Relaxed structures: P63/mmc AuSn(10-10) on Pnma CaSnO3(010)

4 cells of AuSn(10-10) on 3 of CaSnO3(010), with [0001] along [001]; the film is strained by −1.4% and −1.7% in the plane and +2.0% along its normal. The learned potential PET-MAD placed the film on the substrate, for up to three pairs of terminations. DFT then relaxed up to 6 Å on each side of the interface, with the rest of the substrate held and the rest of the film rigid, and the same atoms of each slab alone.

The interface (32 Au, 30 Ca, 90 O and 62 Sn atoms), relaxed in r2SCAN+rVV10:
214
Lattice="5.5101 0 0 0 17.0483 0 0 0 48" pbc="T T F"
O 3.226 2.615 7.069
O 5.038 5.455 7.07
O 3.226 8.298 7.069
O 5.038 11.138 7.07
O 3.226 13.981 7.069
O 5.038 16.821 7.07
Ca 2.883 0.353 7.258
Ca 5.385 3.196 7.259
Ca 2.883 6.036 7.258
Ca 5.385 8.879 7.259
Ca 2.883 11.719 7.258
Ca 5.385 14.562 7.259
O 1.038 1.751 8.634
O 1.718 4.591 8.635
O 1.038 7.433 8.634
O 1.718 10.274 8.635
O 1.038 13.116 8.634
O 1.718 15.957 8.635
Sn 0.018 0.011 9.027
Sn 2.738 2.852 9.026
Sn 0.018 5.694 9.027
Sn 2.738 8.534 9.026
Sn 0.018 11.377 9.027
Sn 2.738 14.217 9.026
O 3.804 1.102 9.447
O 4.463 3.944 9.447
O 3.804 6.785 9.447
O 4.463 9.626 9.447
O 3.804 12.468 9.447
O 4.463 15.309 9.447
O 0.571 0.222 11.001
Ca 5.439 2.531 11.015
O 2.184 3.063 11.001
Ca 2.826 5.372 11.015
O 0.571 5.904 11.001
Ca 5.439 8.214 11.015
O 2.184 8.746 11.001
Ca 2.826 11.055 11.015
O 0.571 11.587 11.001
Ca 5.439 13.897 11.015
O 2.184 14.428 11.001
Ca 2.826 16.738 11.015
O 3.842 1.141 12.544
O 4.423 3.982 12.544
O 3.842 6.824 12.544
O 4.423 9.665 12.544
O 3.842 12.507 12.544
O 4.423 15.348 12.544
Sn 0 0 12.969
Sn 2.755 2.841 12.969
Sn 0 5.683 12.969
Sn 2.755 8.524 12.969
Sn 0 11.366 12.969
Sn 2.755 14.207 12.969
O 1.087 1.7 13.394
O 1.668 4.542 13.394
O 1.087 7.383 13.394
O 1.668 10.224 13.394
O 1.087 13.066 13.394
O 1.668 15.907 13.394
Ca 2.678 0.306 14.94
O 3.325 2.624 14.94
Ca 0.077 3.147 14.94
O 4.94 5.465 14.94
Ca 2.678 5.989 14.94
O 3.325 8.307 14.94
Ca 0.077 8.83 14.94
O 4.94 11.148 14.94
Ca 2.678 11.672 14.94
O 3.325 13.989 14.94
Ca 0.077 14.513 14.94
O 4.94 16.831 14.94
O 1.087 1.7 16.486
O 1.668 4.542 16.486
O 1.087 7.383 16.486
O 1.668 10.224 16.486
O 1.087 13.066 16.486
O 1.668 15.907 16.486
Sn 0 0 16.912
Sn 2.755 2.841 16.912
Sn 0 5.683 16.912
Sn 2.755 8.524 16.912
Sn 0 11.366 16.912
Sn 2.755 14.207 16.912
O 3.842 1.141 17.337
O 4.423 3.982 17.337
O 3.842 6.824 17.337
O 4.423 9.665 17.337
O 3.842 12.507 17.337
O 4.423 15.348 17.337
O 0.57 0.218 18.883
Ca 5.433 2.535 18.883
O 2.185 3.059 18.883
Ca 2.832 5.377 18.883
O 0.57 5.9 18.883
Ca 5.433 8.218 18.883
O 2.185 8.742 18.883
Ca 2.832 11.059 18.883
O 0.57 11.583 18.883
Ca 5.433 13.901 18.883
O 2.185 14.424 18.883
Ca 2.832 16.742 18.883
O 3.823 1.139 20.427
O 3.844 6.824 20.391
O 4.442 9.664 20.427
O 4.421 15.348 20.391
O 4.401 3.993 20.47
O 3.864 12.517 20.47
Sn 5.501 -0.001 20.828
Sn 2.764 8.523 20.828
Sn 2.73 2.833 20.855
Sn 5.49 5.701 20.87
Sn 0.025 11.357 20.855
Sn 2.775 14.225 20.87
O 1.048 1.711 21.249
O 1.707 10.235 21.249
O 1.633 4.538 21.256
O 1.095 7.384 21.258
O 1.123 13.062 21.256
O 1.66 15.909 21.258
Ca 2.664 0.294 22.79
O 3.299 2.625 22.83
Ca 0.028 3.21 22.814
Ca 2.646 5.933 22.779
O 3.385 8.223 22.754
Ca 0.091 8.819 22.79
O 4.966 11.149 22.83
Ca 2.727 11.734 22.814
Ca 0.109 14.457 22.779
O 4.88 16.747 22.754
O 4.919 5.55 22.901
O 3.346 14.074 22.901
O 1.084 1.609 24.164
O 1.575 4.49 24.24
O 1.67 10.133 24.164
O 1.18 13.014 24.241
O 1.179 7.339 24.294
O 1.576 15.863 24.294
Sn 5.499 0.025 24.632
Sn 2.766 8.549 24.632
Sn 2.641 2.848 24.78
Sn 0.114 11.372 24.781
Sn 0.045 5.736 24.915
Sn 2.71 14.261 24.915
O 3.756 1.014 25.101
O 4.445 3.901 25.136
O 4.509 9.537 25.101
O 3.82 12.425 25.136
O 3.87 7.042 25.476
O 4.395 15.565 25.477
Sn 4.861 8.42 26.943
Sn 3.404 16.945 26.942
Sn 4.609 3.545 27.202
Sn 3.656 12.069 27.202
Au 2.041 2.6 27.342
Au 0.714 11.123 27.343
Au 0.313 5.912 27.715
Au 2.442 14.435 27.715
Au 5.427 1.186 28.315
Au 2.838 9.71 28.316
Au 2.954 5.408 28.451
Au 5.311 13.934 28.45
Sn 1.669 7.62 29.547
Sn 1.086 16.145 29.547
Sn 1.331 3.515 29.796
Sn 1.425 12.042 29.796
Sn 3.962 1.333 30.69
Sn 4.39 5.575 30.724
Sn 4.302 9.857 30.691
Sn 3.875 14.1 30.724
Au 0.122 7.75 31.962
Au 2.633 16.274 31.962
Au 2.776 3.557 32.123
Au 2.879 7.687 32.124
Au 5.489 12.082 32.122
Au 5.386 16.211 32.124
Au 5.48 3.286 32.16
Au 2.785 11.81 32.16
Sn 1.377 1.305 33.403
Sn 1.377 5.567 33.403
Sn 1.377 9.829 33.403
Sn 1.377 14.091 33.403
Sn 4.133 3.433 34.606
Sn 4.133 7.695 34.606
Sn 4.133 11.957 34.606
Sn 4.133 16.22 34.606
Au 0.003 1.304 35.918
Au 2.757 1.304 35.918
Au 0.003 5.566 35.918
Au 2.757 5.566 35.918
Au 0.003 9.828 35.918
Au 2.757 9.828 35.918
Au 0.003 14.09 35.918
Au 2.757 14.09 35.918
Sn 1.379 3.436 37.154
Sn 1.379 7.698 37.154
Sn 1.379 11.96 37.154
Sn 1.379 16.223 37.154
Sn 4.134 1.308 38.464
Sn 4.134 5.57 38.464
Sn 4.134 9.832 38.464
Sn 4.134 14.094 38.464
Au 2.766 3.442 39.662
Au 5.505 3.437 39.661
Au 2.766 7.704 39.662
Au 5.505 7.699 39.661
Au 2.766 11.966 39.662
Au 5.505 11.961 39.661
Au 2.766 16.228 39.662
Au 5.505 16.223 39.661
Sn 1.378 1.309 40.877
Sn 1.378 5.571 40.877
Sn 1.378 9.833 40.877
Sn 1.378 14.095 40.877

The strained slab of P63/mmc AuSn(10-10) alone (32 Au and 32 Sn atoms), relaxed in r2SCAN+rVV10:
64
Lattice="5.5101 0 0 0 17.0483 0 0 0 26.88" pbc="T T F"
Sn 4.128 3.509 6.589
Sn 4.129 7.771 6.589
Sn 4.13 12.033 6.59
Sn 4.13 16.295 6.589
Au 0.003 1.379 7.812
Au 2.744 1.375 7.809
Au 0.003 5.638 7.812
Au 2.744 5.639 7.808
Au 0.003 9.899 7.811
Au 2.744 9.902 7.81
Au 0.003 14.164 7.811
Au 2.743 14.161 7.81
Sn 1.377 3.505 9.001
Sn 1.375 7.766 9.001
Sn 1.371 12.029 9.001
Sn 1.373 16.291 9.001
Sn 4.128 1.33 10.286
Sn 4.129 5.592 10.286
Sn 4.128 9.854 10.286
Sn 4.127 14.116 10.286
Au 0.002 3.459 11.545
Au 2.746 3.459 11.544
Au 0.002 7.721 11.545
Au 2.745 7.72 11.544
Au 0.001 11.983 11.545
Au 2.745 11.982 11.544
Au 0.001 16.244 11.544
Au 2.745 16.246 11.544
Sn 1.373 1.324 12.828
Sn 1.373 5.586 12.828
Sn 1.373 9.848 12.828
Sn 1.373 14.11 12.828
Sn 4.129 3.452 14.032
Sn 4.129 7.714 14.032
Sn 4.129 11.976 14.032
Sn 4.129 16.239 14.032
Au 2.753 1.323 15.343
Au 5.509 1.323 15.344
Au 2.753 5.585 15.343
Au 5.509 5.585 15.344
Au 2.753 9.847 15.343
Au 5.509 9.847 15.344
Au 2.753 14.109 15.343
Au 5.509 14.109 15.344
Sn 1.375 3.455 16.58
Sn 1.375 7.717 16.58
Sn 1.375 11.98 16.58
Sn 1.375 16.242 16.58
Sn 4.13 1.327 17.89
Sn 4.13 5.589 17.89
Sn 4.13 9.851 17.89
Sn 4.13 14.113 17.89
Au 2.762 3.461 19.087
Au 5.501 3.456 19.087
Au 2.762 7.723 19.087
Au 5.501 7.718 19.087
Au 2.762 11.985 19.087
Au 5.501 11.98 19.087
Au 2.762 16.247 19.087
Au 5.501 16.242 19.087
Sn 1.375 1.328 20.302
Sn 1.375 5.59 20.302
Sn 1.375 9.852 20.302
Sn 1.375 14.114 20.302

The interface (32 Au, 30 Ca, 90 O and 62 Sn atoms), relaxed in r2SCAN+rVV10:
214
Lattice="5.5101 0 0 0 17.0483 0 0 0 48" pbc="T T F"
O 3.768 1.106 6.982
O 4.495 3.949 6.981
O 3.768 6.789 6.982
O 4.495 9.632 6.981
O 3.768 12.472 6.982
O 4.495 15.314 6.981
Sn 5.419 0.029 7.392
Sn 2.847 2.872 7.392
Sn 5.419 5.712 7.392
Sn 2.847 8.554 7.392
Sn 5.419 11.395 7.392
Sn 2.847 14.237 7.392
O 1.173 1.613 7.73
O 1.582 4.454 7.731
O 1.173 7.296 7.73
O 1.582 10.136 7.731
O 1.173 12.978 7.73
O 1.582 15.819 7.731
Ca 2.654 0.288 9.263
O 3.332 2.624 9.346
Ca 0.101 3.129 9.264
O 4.933 5.465 9.347
Ca 2.654 5.971 9.263
O 3.332 8.307 9.346
Ca 0.101 8.812 9.264
O 4.933 11.148 9.347
Ca 2.654 11.653 9.263
O 3.332 13.99 9.346
Ca 0.101 14.495 9.264
O 4.933 16.831 9.347
O 1.091 1.69 10.85
O 1.091 7.373 10.85
O 1.091 13.055 10.85
O 1.663 4.531 10.851
O 1.663 10.214 10.851
O 1.663 15.896 10.851
Sn 2.755 2.835 11.304
Sn 0 5.676 11.305
Sn 2.755 8.518 11.304
Sn 0 11.359 11.305
Sn 2.755 14.201 11.304
Sn 0 17.042 11.305
O 3.842 1.141 11.728
O 4.423 3.982 11.728
O 3.842 6.824 11.728
O 4.423 9.665 11.728
O 3.842 12.507 11.728
O 4.423 15.348 11.728
O 0.57 0.218 13.274
Ca 5.433 2.535 13.274
O 2.185 3.059 13.274
Ca 2.832 5.377 13.274
O 0.57 5.9 13.274
Ca 5.433 8.218 13.274
O 2.185 8.742 13.274
Ca 2.832 11.059 13.274
O 0.57 11.583 13.274
Ca 5.433 13.901 13.274
O 2.185 14.424 13.274
Ca 2.832 16.742 13.274
O 3.842 1.141 14.82
O 4.423 3.982 14.82
O 3.842 6.824 14.82
O 4.423 9.665 14.82
O 3.842 12.507 14.82
O 4.423 15.348 14.82
Sn 0 0 15.245
Sn 2.755 2.841 15.245
Sn 0 5.683 15.245
Sn 2.755 8.524 15.245
Sn 0 11.366 15.245
Sn 2.755 14.207 15.245
O 1.087 1.7 15.671
O 1.668 4.542 15.671
O 1.087 7.383 15.671
O 1.668 10.224 15.671
O 1.087 13.066 15.671
O 1.668 15.907 15.671
Ca 2.678 0.306 17.216
O 3.325 2.624 17.216
Ca 0.077 3.147 17.216
O 4.94 5.465 17.216
Ca 2.678 5.989 17.216
O 3.325 8.307 17.216
Ca 0.077 8.83 17.216
O 4.94 11.148 17.216
Ca 2.678 11.672 17.216
O 3.325 13.989 17.216
Ca 0.077 14.513 17.216
O 4.94 16.831 17.216
O 1.087 1.7 18.762
O 1.668 4.542 18.762
O 1.087 7.383 18.762
O 1.668 10.224 18.762
O 1.087 13.066 18.762
O 1.668 15.907 18.762
Sn 0 0 19.188
Sn 2.755 2.841 19.188
Sn 0 5.683 19.188
Sn 2.755 8.524 19.188
Sn 0 11.366 19.188
Sn 2.755 14.207 19.188
O 3.842 1.141 19.613
O 4.423 3.982 19.613
O 3.842 6.824 19.613
O 4.423 9.665 19.613
O 3.842 12.507 19.613
O 4.423 15.348 19.613
Ca 5.421 2.528 21.139
Ca 2.83 5.38 21.135
Ca 5.446 8.207 21.104
Ca 2.844 11.053 21.139
Ca 5.435 13.905 21.135
Ca 2.819 16.731 21.104
O 0.572 0.201 21.154
O 2.162 3.08 21.158
O 0.57 5.913 21.17
O 2.183 8.725 21.154
O 0.593 11.605 21.158
O 2.185 14.438 21.17
O 3.791 1.099 22.653
O 4.426 3.981 22.664
O 3.825 6.788 22.735
O 4.475 9.623 22.653
O 3.839 12.505 22.664
O 4.44 15.312 22.735
Sn 2.731 2.865 23.117
Sn 5.5 5.673 23.148
Sn 2.787 8.522 23.103
Sn 0.024 11.389 23.117
Sn 2.765 14.197 23.148
Sn 5.478 17.046 23.103
O 1.031 1.694 23.522
O 1.724 10.219 23.522
O 1.637 4.551 23.605
O 1.127 7.348 23.615
O 1.117 13.075 23.604
O 1.628 15.872 23.614
Ca 2.681 0.427 24.881
Ca 0.074 8.951 24.881
O 3.241 2.604 25.016
Ca 5.404 3.096 24.982
Ca 2.692 6.034 25.033
O 5.024 11.129 25.016
Ca 2.861 11.62 24.982
Ca 0.063 14.558 25.032
O 4.902 5.384 25.139
O 3.34 8.335 25.087
O 3.363 13.908 25.139
O 4.926 16.859 25.087
Sn 4.887 0.34 27.197
Sn 3.381 8.864 27.198
Sn 5.008 5.381 27.363
Sn 3.259 13.905 27.364
Au 0.407 7.892 27.636
Au 2.351 16.416 27.637
Au 0.036 2.801 28.138
Au 2.721 11.325 28.138
Au 2.71 6.512 28.413
Au 0.048 15.036 28.413
Au 2.778 2.051 28.533
Au 5.489 10.575 28.533
Sn 1.754 4.346 29.733
Sn 1.003 12.87 29.733
Sn 1.165 0.273 29.962
Sn 1.592 8.796 29.962
Sn 4.288 2.334 30.843
Sn 4.271 6.637 30.848
Sn 3.979 10.858 30.843
Sn 3.997 15.161 30.847
Au 0.099 4.477 32.092
Au 2.659 13.001 32.092
Au 2.751 0.313 32.222
Au 0.006 8.837 32.222
Au 2.86 4.495 32.321
Au 5.408 13.019 32.321
Au 5.462 0.098 32.404
Au 2.806 8.623 32.404
Sn 1.379 2.334 33.573
Sn 1.379 6.597 33.573
Sn 1.379 10.859 33.573
Sn 1.379 15.121 33.573
Sn 4.134 0.201 34.776
Sn 4.134 4.463 34.776
Sn 4.134 8.725 34.776
Sn 4.134 12.987 34.776
Au 0.004 2.333 36.088
Au 2.759 2.334 36.088
Au 0.004 6.595 36.088
Au 2.759 6.596 36.088
Au 0.004 10.857 36.088
Au 2.759 10.858 36.088
Au 0.004 15.119 36.088
Au 2.759 15.12 36.088
Sn 1.38 0.204 37.325
Sn 1.38 4.466 37.325
Sn 1.38 8.728 37.325
Sn 1.38 12.99 37.325
Sn 4.135 2.338 38.634
Sn 4.135 6.6 38.634
Sn 4.135 10.862 38.634
Sn 4.135 15.124 38.634
Au 2.768 0.209 39.832
Au 5.506 0.205 39.831
Au 2.768 4.471 39.832
Au 5.506 4.467 39.831
Au 2.768 8.733 39.832
Au 5.506 8.729 39.831
Au 2.768 12.995 39.832
Au 5.506 12.991 39.831
Sn 1.38 2.338 41.047
Sn 1.38 6.601 41.047
Sn 1.38 10.863 41.047
Sn 1.38 15.125 41.047
